Relaxed surfaces of ZnGa3ON3 (Pmn21)

Miller indices refer to the conventional cell with roughly a = 3.2 Å, b = 11.1 Å, c = 5.2 Å. A slab's termination, or an adsorbate's site, needn't be the most stable one. Unless it was free, the lattice is the bulk crystal's, which may come from another functional.

A (100) slab (24 Ga, 24 N, 8 O and 8 Zn atoms), relaxed in r2SCAN:
64
Lattice="5.1926 0 0 0 11.0918 0 0 0 25.101" pbc="T T F"
N 3.268 2.377 6.935
O 0.607 0.526 6.99
N 0.688 5.964 6.962
N 3.285 7.84 6.967
Zn 2.495 0.673 7.114
Ga 5.041 2.169 7.219
Ga 2.499 6.167 7.175
Ga 5.095 7.63 7.193
Ga 2.638 3.245 8.512
Ga 0.033 5.051 8.515
Ga 2.594 8.731 8.51
O 3.161 10.541 8.539
Zn 5.182 10.543 8.51
N 0.687 3.217 8.567
N 3.274 5.083 8.556
N 0.675 8.725 8.551
O 0.569 0.542 10.147
N 3.264 7.862 10.149
Zn 2.601 0.523 10.161
N 3.266 2.369 10.158
Ga 5.184 2.362 10.19
N 0.666 5.974 10.151
Ga 2.624 6.003 10.17
Ga 0.028 7.831 10.172
Ga 0.03 5.085 11.749
N 0.672 8.727 11.75
Ga 2.591 8.721 11.739
Zn 0.007 10.571 11.743
N 0.675 3.233 11.764
Ga 2.629 3.247 11.751
N 3.268 5.099 11.756
O 3.168 10.542 11.752
O 0.572 0.55 13.349
N 0.672 5.992 13.345
N 3.271 7.858 13.337
Zn 2.604 0.52 13.358
N 3.268 2.365 13.351
Ga 5.187 2.371 13.362
Ga 2.626 6.007 13.352
Ga 0.033 7.844 13.35
Ga 2.625 3.261 14.929
Ga 0.028 5.089 14.931
N 0.669 8.723 14.943
Ga 2.588 8.73 14.911
Zn 0.004 10.569 14.94
N 0.668 3.23 14.952
N 3.263 5.118 14.95
O 3.165 10.549 14.954
N 3.271 2.367 16.55
N 0.678 6.009 16.545
N 3.284 7.875 16.534
Zn 2.585 0.549 16.591
O 0.565 0.55 16.562
Ga 5.191 2.361 16.591
Ga 2.63 6.04 16.586
Ga 0.041 7.847 16.589
Ga 2.499 3.462 17.908
Ga 5.096 4.925 17.926
Ga 2.445 8.923 17.882
Zn 5.091 10.419 17.987
N 0.689 3.252 18.134
N 3.285 5.128 18.139
O 3.203 10.565 18.111
N 0.671 8.715 18.166

A (130) slab (30 Ga, 30 N, 10 O and 10 Zn atoms), relaxed in r2SCAN with the first 28 atoms held:
80
Lattice="5.1926 0 0 0 14.6474 0 0 0 25.9767" pbc="T T F"
N 0.657 0.293 11.125
Ga 2.575 0.286 11.118
Ga 0.014 10.101 11.161
N 3.252 10.11 11.169
O 0.562 3.543 11.822
Zn 2.592 3.517 11.8
Ga 0.017 13.229 11.754
N 3.255 13.239 11.762
O 3.158 1.663 12.306
Zn 5.188 1.69 12.329
N 0.658 6.615 12.366
Ga 2.614 6.625 12.375
N 3.253 4.913 13.004
Ga 5.172 4.921 13.011
N 0.655 9.744 12.959
Ga 2.611 9.754 12.967
N 0.657 12.858 13.539
Ga 2.575 12.85 13.533
Ga 0.014 8.018 13.576
N 3.252 8.027 13.584
Zn 2.592 1.434 14.214
O 0.562 1.461 14.237
Ga 0.017 11.146 14.169
N 3.255 11.156 14.177
O 3.158 14.228 14.721
Zn 5.188 14.254 14.744
N 0.658 4.532 14.781
Ga 2.614 4.542 14.789
O 0.583 7.66 7.031
Zn 2.464 7.545 7.228
O 3.128 5.787 7.484
N 0.666 10.767 7.561
Zn 4.954 6.092 7.669
Ga 2.461 10.713 7.822
Ga 0.002 9.1 8.105
N 3.272 9.052 8.156
N 0.661 13.899 8.152
Ga 2.455 13.856 8.383
N 0.639 2.395 8.697
Ga 0.039 12.187 8.65
N 3.278 12.183 8.727
Ga 2.413 2.325 8.967
Ga 0.047 0.677 9.239
N 3.285 0.672 9.302
Zn 2.573 5.578 9.348
O 0.556 5.62 9.41
O 3.18 3.741 9.889
Zn 0.002 3.759 9.865
N 0.65 8.69 9.952
Ga 2.601 8.686 9.992
N 0.644 11.825 10.549
N 3.25 6.977 10.586
Ga 5.171 7.009 10.605
Ga 2.587 11.829 10.595
N 3.235 2.831 15.416
Ga 5.143 2.848 15.374
N 0.653 7.677 15.378
Ga 2.612 7.663 15.375
N 3.24 5.947 16.006
Ga 5.19 5.955 15.959
N 0.669 10.783 15.954
Ga 2.58 10.797 15.974
Ga 0.014 9.102 16.612
N 3.258 9.094 16.585
O 0.576 14.008 16.706
Zn 2.598 13.952 16.763
Zn 5.048 12.207 16.933
O 3.174 12.143 17.105
N 0.672 2.461 17.205
Ga 2.622 2.449 17.292
Ga 4.988 0.824 17.559
N 3.22 0.744 17.835
N 0.67 5.589 17.832
Ga 2.625 5.561 17.906
Ga 5.042 3.914 18.145
Ga 2.487 8.483 18.232
N 3.249 3.86 18.397
N 0.677 8.729 18.371
Ga 5.069 7.105 18.736
N 3.267 7 19.005

A (130) slab (30 Ga, 30 N, 10 O and 10 Zn atoms), relaxed in r2SCAN with the first 28 atoms held:
80
Lattice="5.1926 0 0 0 14.6474 0 0 0 26.065" pbc="T T F"
O 3.158 14.228 11.146
N 0.658 4.532 11.206
Ga 2.614 4.542 11.215
Zn 5.188 14.254 11.169
N 3.253 2.831 11.844
N 0.655 7.662 11.8
Ga 2.611 7.671 11.807
Ga 5.172 2.839 11.851
Ga 0.014 5.935 12.416
N 3.252 5.944 12.424
N 0.657 10.775 12.38
Ga 2.575 10.768 12.373
Ga 0.017 9.064 13.009
N 3.255 9.074 13.017
O 0.562 14.025 13.077
Zn 2.592 13.999 13.054
N 0.658 2.45 13.621
Ga 2.614 2.46 13.629
O 3.158 12.145 13.561
Zn 5.188 12.172 13.584
N 0.655 5.579 14.214
Ga 2.611 5.588 14.222
N 3.253 0.748 14.259
Ga 5.172 0.756 14.265
Ga 0.014 3.852 14.831
N 3.252 3.862 14.839
N 0.657 8.693 14.794
Ga 2.575 8.685 14.788
N 0.667 11.816 6.955
Ga 2.468 11.712 7.229
N 0.627 0.306 7.535
N 3.278 10.096 7.605
Ga 5.092 10.331 7.74
Ga 2.393 0.216 7.83
Ga 0.025 13.257 8.071
N 3.266 13.227 8.16
O 0.575 3.527 8.293
Zn 2.441 3.463 8.467
Zn 5.181 1.727 8.63
O 3.164 1.673 8.704
N 0.666 6.617 8.811
Ga 2.468 6.577 9.058
Ga 0.008 4.936 9.362
N 3.282 4.912 9.395
N 0.662 9.725 9.389
Ga 2.607 9.72 9.354
Ga 0.027 7.983 9.952
N 3.27 8.019 9.994
Ga 2.56 12.825 9.997
N 0.643 12.855 9.952
N 3.253 11.135 10.604
Ga 0.018 11.153 10.605
Zn 2.557 1.424 10.685
O 0.554 1.457 10.671
N 3.246 6.995 15.423
Ga 5.191 6.99 15.383
Zn 2.592 11.898 15.455
O 0.557 11.958 15.483
N 0.675 0.383 16.049
O 3.151 10.063 15.989
Zn 5.169 10.111 15.973
Ga 2.625 0.413 16.09
N 0.688 3.496 16.682
Ga 2.643 3.495 16.742
N 3.261 13.328 16.66
Ga 5.171 13.355 16.707
Ga 5.058 1.817 17.004
N 3.259 1.776 17.24
N 0.679 6.614 17.212
Ga 2.595 6.587 17.262
Ga 5.054 4.963 17.574
N 3.259 4.919 17.823
O 0.559 9.839 17.967
Zn 2.575 9.771 18.059
Zn 5.036 8.054 18.16
Ga 2.498 12.667 18.272
O 3.168 7.983 18.354
N 0.69 12.917 18.405
Ga 5.011 11.363 18.824
N 3.241 11.225 19.151

A (210) slab (42 Ga, 42 N, 14 O and 14 Zn atoms), relaxed in r2SCAN:
112
Lattice="5.1926 0 0 0 22.4116 0 0 0 24.8398" pbc="T T F"
O 0.597 12.216 6.944
Zn 2.474 12.349 7.111
N 3.264 14.049 7.184
N 0.697 3.687 7.356
Ga 5.035 13.798 7.436
Ga 2.503 3.857 7.599
N 3.293 5.536 7.633
N 0.69 17.598 7.74
Ga 5.104 5.302 7.819
Ga 2.501 17.767 7.979
N 3.288 19.451 8.027
N 0.654 9.073 8.128
Zn 5.186 10.851 8.204
Ga 5.099 19.212 8.221
O 3.173 10.902 8.307
Ga 2.425 9.202 8.415
O 0.6 0.775 8.593
Ga 0.019 2.533 8.723
Zn 2.48 0.836 8.777
N 3.29 2.569 8.772
N 0.687 14.64 8.917
Ga 2.636 14.679 8.87
Ga 0.035 16.463 9.139
N 3.276 16.488 9.183
N 0.681 6.186 9.339
Ga 2.629 6.213 9.296
Ga 0.038 8.013 9.559
N 3.284 8.028 9.614
N 0.677 20.096 9.726
Ga 2.595 20.094 9.688
Zn 5.191 21.918 9.917
O 3.171 21.882 9.974
O 0.573 11.755 10.09
Zn 2.593 11.751 10.13
Ga 5.188 13.543 10.39
N 3.269 13.568 10.365
N 0.674 3.206 10.494
Ga 2.63 3.244 10.525
Ga 0.036 5.033 10.791
N 3.27 5.073 10.78
N 0.67 17.133 10.893
Ga 2.627 17.161 10.916
Ga 0.032 18.967 11.19
N 3.267 18.999 11.179
N 0.67 8.633 11.312
Ga 2.584 8.637 11.34
O 3.168 10.445 11.542
Zn 0.019 10.471 11.517
O 0.577 0.316 11.705
Zn 2.598 0.284 11.742
Ga 0.007 2.121 11.946
N 3.275 2.115 11.949
N 0.68 14.184 12.075
Ga 2.635 14.196 12.077
Ga 0.035 16.017 12.344
N 3.273 16.028 12.346
N 0.677 5.703 12.494
Ga 2.631 5.714 12.496
Ga 0.039 7.535 12.763
N 3.276 7.547 12.765
N 0.679 19.616 12.891
Ga 2.603 19.61 12.893
Zn 0.002 21.447 13.098
O 3.174 21.415 13.135
O 0.572 11.286 13.298
Zn 2.616 11.26 13.323
N 3.266 13.098 13.527
Ga 5.18 13.094 13.5
Ga 2.628 2.764 13.649
N 0.671 2.732 13.661
Ga 0.031 4.57 13.924
N 3.266 4.598 13.947
Ga 2.633 16.699 14.049
N 0.674 16.658 14.06
Ga 0.034 18.487 14.315
N 3.271 18.525 14.346
Ga 2.592 8.188 14.45
N 0.673 8.163 14.475
O 3.169 9.976 14.749
Zn 5.189 9.98 14.709
Zn 2.595 22.224 14.923
O 0.575 22.26 14.866
N 3.273 1.636 15.114
Ga 5.192 1.637 15.152
N 0.688 13.703 15.225
Ga 2.634 13.718 15.28
Ga 0.033 15.518 15.544
N 3.277 15.545 15.501
N 0.68 5.243 15.657
Ga 2.631 5.268 15.701
N 3.284 7.091 15.922
Ga 0.04 7.052 15.97
N 0.694 19.162 16.067
Ga 2.615 19.198 16.117
Zn 5.076 20.895 16.063
O 3.197 20.956 16.247
Ga 5.022 12.529 16.425
O 0.577 10.829 16.533
Ga 2.502 2.519 16.619
Zn 2.59 10.88 16.636
N 3.25 12.658 16.712
N 0.692 2.28 16.813
Ga 5.097 3.964 16.861
Ga 2.508 16.429 17.021
N 3.286 4.133 17.1
N 0.697 16.195 17.206
Ga 5.099 17.874 17.241
Ga 2.439 7.933 17.403
N 3.293 18.044 17.484
N 0.668 7.682 17.655
Zn 5.071 9.382 17.729
O 3.193 9.515 17.896

A (210) slab (42 Ga, 42 N, 14 O and 14 Zn atoms), relaxed in r2SCAN:
112
Lattice="5.1926 0 0 0 22.4116 0 0 0 25.6451" pbc="T T F"
N 0.701 14.687 6.958
Ga 2.506 14.86 7.204
N 3.3 16.535 7.241
Ga 5.11 16.301 7.422
N 0.68 20.077 7.731
Ga 2.452 20.246 8.042
O 3.206 21.905 8.04
Zn 5.092 21.737 8.138
O 0.595 11.782 8.18
Ga 0.019 13.537 8.327
Zn 2.465 11.85 8.377
N 3.292 13.569 8.378
N 0.681 3.235 8.538
Ga 2.491 3.406 8.792
N 3.275 5.09 8.81
N 0.691 17.178 8.945
Ga 2.64 17.214 8.904
Ga 5.087 4.859 8.993
Ga 0.05 18.997 9.17
N 3.293 19.02 9.23
N 0.644 8.634 9.323
Zn 0.005 10.428 9.41
O 3.18 10.442 9.523
Ga 2.415 8.744 9.611
O 0.564 0.332 9.727
Zn 2.586 0.329 9.706
Ga 5.183 2.128 9.932
N 3.265 2.13 9.979
N 0.68 14.201 10.098
Ga 2.636 14.242 10.133
Ga 0.044 16.026 10.401
N 3.278 16.066 10.389
N 0.667 5.729 10.518
Ga 2.616 5.758 10.48
Ga 0.027 7.561 10.742
N 3.275 7.57 10.804
N 0.678 19.624 10.929
Ga 2.597 19.627 10.963
Zn 0.006 21.449 11.178
O 3.168 21.437 11.175
O 0.579 11.294 11.292
Zn 2.587 11.288 11.339
Ga 0.014 13.094 11.532
N 3.281 13.1 11.548
N 0.663 2.753 11.679
Ga 2.619 2.774 11.714
Ga 0.02 4.586 11.98
N 3.256 4.616 11.961
N 0.685 16.691 12.106
Ga 2.639 16.709 12.103
Ga 0.044 18.519 12.376
N 3.282 18.536 12.394
N 0.663 8.171 12.499
Ga 2.577 8.169 12.537
Zn 0.019 10.011 12.709
O 3.168 9.977 12.726
Zn 2.615 22.245 12.936
O 0.572 22.28 12.919
N 3.259 1.674 13.146
Ga 5.173 1.676 13.108
N 0.685 13.72 13.251
Ga 2.64 13.737 13.27
Ga 0.043 15.548 13.542
N 3.281 15.566 13.539
N 0.659 5.229 13.684
Ga 2.616 5.259 13.665
Ga 0.023 7.07 13.931
N 3.26 7.092 13.966
N 0.685 19.156 14.097
Ga 2.61 19.163 14.113
Zn 5.184 20.968 14.306
O 3.175 20.962 14.353
O 0.572 10.819 14.47
Zn 2.602 10.807 14.467
Ga 0.001 12.629 14.683
N 3.275 12.632 14.716
N 0.679 2.275 14.841
Ga 2.624 2.283 14.903
N 3.263 4.115 15.127
Ga 0.02 4.087 15.165
Ga 2.64 16.23 15.244
N 0.682 16.19 15.257
Ga 0.039 18.014 15.512
N 3.277 18.055 15.547
N 0.669 7.715 15.666
Ga 2.587 7.717 15.713
O 3.16 9.512 15.918
Zn 5.182 9.516 15.939
Ga 5.011 1.101 16.034
O 0.584 21.814 16.122
Zn 2.602 21.828 16.235
N 3.24 1.21 16.322
N 0.697 13.236 16.415
Ga 2.647 13.259 16.475
Ga 2.491 4.985 16.652
Ga 0.044 15.042 16.741
N 3.287 15.079 16.7
N 0.679 4.755 16.835
Ga 5.087 6.439 16.853
N 3.277 6.609 17.107
N 0.696 18.687 17.268
Ga 2.615 18.719 17.318
Zn 5.061 20.406 17.268
Zn 2.496 10.52 17.507
O 3.191 20.474 17.465
O 0.61 10.351 17.606
Ga 5.048 12.011 17.603
N 3.276 12.179 17.914
Ga 2.514 15.955 18.223
N 0.704 15.721 18.404
Ga 5.102 17.397 18.441
N 3.297 17.569 18.687

A (001) slab (24 Ga, 24 N, 8 O and 8 Zn atoms), relaxed in r2SCAN with the first 24 atoms held:
64
Lattice="6.3777 0 0 0 11.0918 0 0 0 24.3281" pbc="T T F"
Ga 0 2.373 11.486
Ga 3.189 2.373 11.486
Ga 1.594 5.087 11.521
Ga 4.783 5.087 11.521
Ga 0 7.844 11.525
Ga 3.189 7.844 11.525
Zn 1.594 10.573 11.503
Zn 4.783 10.573 11.503
O 0 0.554 12.069
O 3.189 0.554 12.069
N 1.594 3.235 12.166
N 4.783 3.235 12.166
N 0 5.992 12.163
N 3.189 5.992 12.163
N 1.594 8.729 12.164
N 4.783 8.729 12.164
Zn 0 0.519 14.099
Zn 3.189 0.519 14.099
Ga 1.594 3.248 14.121
Ga 4.783 3.248 14.121
Ga 0 6.004 14.118
Ga 3.189 6.004 14.118
Ga 1.594 8.719 14.083
Ga 4.783 8.719 14.083
N 0.592 9.203 6.945
N 5.786 9.203 6.945
N 0 4.184 7.627
Ga 1.412 3.357 8.75
Ga 4.965 3.357 8.75
Ga 0 5.768 8.793
Ga 1.515 8.67 8.798
Ga 4.863 8.67 8.798
Zn 3.189 0.59 9.114
Zn 0 0.449 9.218
N 3.189 2.484 9.274
Ga 3.189 6.03 9.278
N 3.189 7.911 9.409
O 1.631 10.503 9.41
O 4.747 10.503 9.41
N 0 7.723 9.51
N 0 2.274 9.596
N 1.635 5.131 9.612
N 4.742 5.131 9.612
O 1.599 10.512 14.595
O 4.779 10.512 14.595
N 0 2.367 14.673
N 3.189 2.366 14.701
N 1.583 5.125 14.734
N 4.795 5.125 14.734
N 3.189 7.857 14.691
N 0 7.871 14.76
Ga 0 2.333 16.679
Ga 3.189 2.314 16.742
Ga 1.838 4.909 16.684
Ga 4.539 4.909 16.684
Ga 3.189 7.924 16.684
Ga 0 8.412 16.66
Zn 1.635 10.567 16.744
Zn 4.743 10.567 16.744
O 0 0.439 16.988
O 3.189 0.483 17.098
N 1.579 3.197 17.246
N 4.798 3.197 17.246
N 3.189 6.1 17.231
